Relaxed surfaces of ZnMg6B30Hf11Cd3K (P31m)

Miller indices refer to the conventional cell with roughly a = 5.4 Å, c = 26.4 Å. A slab's termination, or an adsorbate's site, needn't be the most stable one. Unless it was free, the lattice is the bulk crystal's, which may come from another functional.

A (20-21) slab (150 B, 15 Cd, 55 Hf, 5 K, 30 Mg and 5 Zn atoms), relaxed in r2SCAN with the first 121 atoms held:
260
Lattice="5.3993 0 0 2.6996 53.0963 0 0 0 29.5092" pbc="T T F"
Hf 2.7 13.532 12.107
B 1.801 31.32 12.117
B 3.598 31.32 12.117
B 0.9 15.272 12.261
B 4.499 15.275 12.261
Hf 5.399 33.056 12.268
Mg 2.7 17.003 12.414
B 1.799 34.804 12.422
B 3.6 34.803 12.422
Mg 2.7 52.672 12.438
B 1.797 1.241 12.59
B 3.603 1.241 12.59
Cd 4.531 19.519 12.636
Hf 5.399 36.541 12.576
Hf 5.399 2.952 12.736
B 3.599 38.276 12.73
B 7.199 38.277 12.73
B 1.801 4.704 12.889
B 3.598 4.704 12.889
K 2.7 22.717 12.919
Hf 5.399 40.016 12.884
Hf 5.399 6.439 13.044
B 3.599 41.751 13.037
B 7.199 41.754 13.038
B 1.799 8.187 13.2
B 3.6 8.186 13.2
Zn 2.7 26.121 13.22
Mg 5.399 43.471 13.189
Hf 5.399 9.924 13.353
B 4.505 27.721 13.361
B 6.293 27.722 13.361
Cd 7.183 46.001 13.385
B 1.8 11.661 13.506
B 3.599 11.66 13.506
Mg 2.7 29.43 13.512
Hf 5.399 13.399 13.66
B 4.497 31.183 13.667
B 6.301 31.183 13.667
B 1.8 15.137 13.813
B 3.599 15.134 13.813
Hf 2.7 32.934 13.822
Mg 5.399 16.854 13.965
B 4.5 34.666 13.975
B 6.298 34.666 13.975
Mg 5.399 52.535 13.99
B 0.903 1.105 14.132
B 4.496 1.105 14.132
Hf 2.7 36.414 14.13
Cd 1.784 19.379 14.216
Hf 2.7 2.815 14.289
B 4.499 38.14 14.282
B 6.299 38.139 14.282
B 0.899 4.566 14.445
B 4.5 4.566 14.445
Hf 2.7 39.874 14.436
Hf 2.7 6.302 14.597
B 4.499 41.617 14.59
B 6.3 41.614 14.59
Mg 2.7 43.346 14.743
B 0.9 8.049 14.751
B 4.499 8.049 14.751
Mg 5.399 25.918 14.767
Hf 2.7 9.787 14.905
B 1.797 27.584 14.919
B 3.603 27.584 14.919
Cd 4.531 45.861 14.965
B 0.9 11.522 15.059
B 4.499 11.523 15.059
Hf 5.399 29.294 15.065
Hf 2.7 13.262 15.212
B 1.801 31.046 15.218
B 3.598 31.046 15.218
K 2.7 49.06 15.248
B 0.9 14.997 15.366
B 4.5 15 15.367
Hf 5.399 32.781 15.373
Mg 2.7 16.717 15.518
B 1.799 34.529 15.528
B 3.6 34.529 15.528
Zn 2.7 52.463 15.549
B 1.806 0.967 15.69
B 3.593 0.967 15.69
Cd 4.484 19.246 15.714
Hf 5.399 36.267 15.681
Mg 5.399 2.676 15.841
B 3.599 38.002 15.835
B 7.199 38.003 15.835
B 1.798 4.429 15.996
B 3.602 4.429 15.996
Hf 5.399 39.742 15.989
B 3.599 41.477 16.142
B 7.199 41.48 16.142
Hf 5.399 6.18 16.151
B 1.8 7.912 16.304
B 3.599 7.912 16.304
Mg 2.7 25.781 16.319
Mg 5.399 43.197 16.294
Hf 5.399 9.66 16.459
B 4.496 27.447 16.461
B 6.302 27.447 16.461
Cd 7.183 45.721 16.545
B 1.8 11.386 16.611
B 3.6 11.385 16.611
Hf 2.7 29.157 16.618
Hf 5.399 13.12 16.765
B 4.5 30.908 16.774
B 6.298 30.908 16.774
B 1.799 14.863 16.919
B 3.6 14.86 16.918
Hf 2.7 32.644 16.926
Mg 5.399 16.591 17.071
B 4.499 34.392 17.08
B 6.3 34.392 17.08
Mg 5.399 52.261 17.095
B 0.903 0.83 17.248
B 4.496 0.83 17.248
Hf 2.7 36.129 17.234
Cd 1.831 19.107 17.294
Hf 2.7 2.54 17.394
B 4.499 37.866 17.388
B 6.299 37.864 17.388
Mg 2.701 0.436 7.525
B 0.819 1.637 8.05
B 4.582 1.638 8.05
Hf 2.7 3.492 8.028
B 0.861 5.125 8.28
B 4.54 5.125 8.28
Hf 2.7 6.908 8.303
B 0.866 8.615 8.557
B 4.534 8.614 8.558
Hf 2.7 10.335 8.592
B 0.869 12.058 8.87
B 4.531 12.057 8.871
Hf 2.7 13.737 8.912
Mg 2.705 16.911 8.898
B 0.828 15.493 9.227
B 4.584 15.495 9.233
Mg 2.7 52.959 9.392
B 1.825 1.638 9.488
B 3.575 1.639 9.488
Hf 5.4 3.289 9.621
B 1.814 5.041 9.771
B 3.586 5.042 9.771
Cd 4.126 19.511 9.756
Hf 5.4 6.748 9.898
Mg 2.7 26.739 9.862
B 1.809 8.474 10.048
B 3.59 8.474 10.047
Hf 5.4 10.199 10.194
B 1.81 11.922 10.367
B 3.591 11.92 10.367
B 4.581 27.954 10.377
B 6.218 27.954 10.376
Hf 2.7 29.823 10.35
Hf 5.402 13.63 10.531
B 4.536 31.445 10.619
B 6.262 31.444 10.619
Cd 6.661 45.692 10.568
B 1.816 15.343 10.677
B 3.588 15.339 10.676
Hf 2.699 33.218 10.673
Mg 5.4 17.06 10.762
B 4.54 34.941 10.928
B 6.259 34.941 10.928
Zn 5.402 52.932 10.879
B 0.891 1.432 11.038
B 4.509 1.433 11.038
Cd 1.561 19.569 11
Hf 2.699 36.666 10.972
K 5.627 49.404 10.978
Mg 2.73 43.226 11.125
Mg 2.7 3.15 11.192
B 4.538 38.412 11.235
B 6.261 38.413 11.234
B 0.899 4.873 11.342
B 4.501 4.874 11.342
Hf 2.702 40.085 11.28
Hf 2.7 6.621 11.493
B 0.903 8.33 11.629
B 4.497 8.331 11.629
B 4.587 41.894 11.601
B 6.216 41.901 11.604
Mg 5.399 26.168 11.706
Hf 2.7 10.062 11.799
B 1.826 27.945 11.807
B 3.573 27.945 11.807
Cd 4.101 46.082 11.763
B 0.905 11.79 11.945
B 4.495 11.792 11.945
Hf 5.399 29.597 11.962
K 5.364 22.45 17.396
B 0.897 4.29 17.56
B 4.502 4.29 17.56
Hf 2.704 39.571 17.555
Hf 2.699 6.041 17.707
B 4.521 41.268 17.726
B 6.287 41.266 17.724
B 0.903 7.774 17.866
B 4.495 7.774 17.866
B 1.878 27.196 17.918
B 3.522 27.196 17.918
Mg 2.711 42.984 17.934
Hf 2.698 9.505 18.009
Cd 4.213 45.62 18.042
B 0.901 11.232 18.173
B 4.493 11.232 18.173
B 1.878 30.812 18.225
B 3.521 30.812 18.224
Hf 2.696 12.951 18.316
Mg 5.399 29.237 18.365
B 0.889 14.678 18.471
B 4.505 14.674 18.47
Zn 5.399 26.529 18.522
Mg 2.704 52.007 18.499
Mg 2.717 16.337 18.641
Hf 5.4 32.575 18.55
B 1.84 34.253 18.577
B 3.56 34.253 18.576
B 1.814 0.677 18.796
B 3.586 0.677 18.796
Cd 4.604 18.88 18.841
Hf 5.4 35.972 18.837
B 3.566 37.719 18.891
B 7.234 37.717 18.889
Hf 5.399 2.381 19.013
B 1.811 4.185 19.132
B 3.587 4.185 19.132
Hf 5.403 39.354 19.155
B 3.527 41.175 19.171
B 7.289 41.173 19.166
Hf 5.398 5.931 19.3
K 5.565 48.799 19.336
B 1.806 7.645 19.443
B 3.59 7.645 19.444
Cd 6.717 45.154 19.383
Hf 5.396 9.366 19.618
B 1.804 11.084 19.752
B 3.585 11.084 19.753
Mg 5.415 42.456 19.786
Hf 5.39 12.797 19.899
B 1.803 14.486 20.03
B 3.577 14.493 20.034
B 0.813 0.339 20.203
B 4.587 0.337 20.202
Mg 5.386 16.293 20.26
Cd 2.002 18.507 20.341
B 0.818 4.058 20.567
B 4.579 4.058 20.567
Mg 2.698 2.463 20.687
Zn 5.4 52.792 20.826
Hf 2.698 5.839 20.907
B 0.869 7.512 20.944
B 4.527 7.512 20.944
Hf 2.696 9.216 21.218
B 0.863 10.963 21.251
B 4.524 10.963 21.252
Hf 2.688 12.618 21.493
B 0.803 14.437 21.479
B 4.568 14.461 21.48
Mg 2.654 15.784 21.97
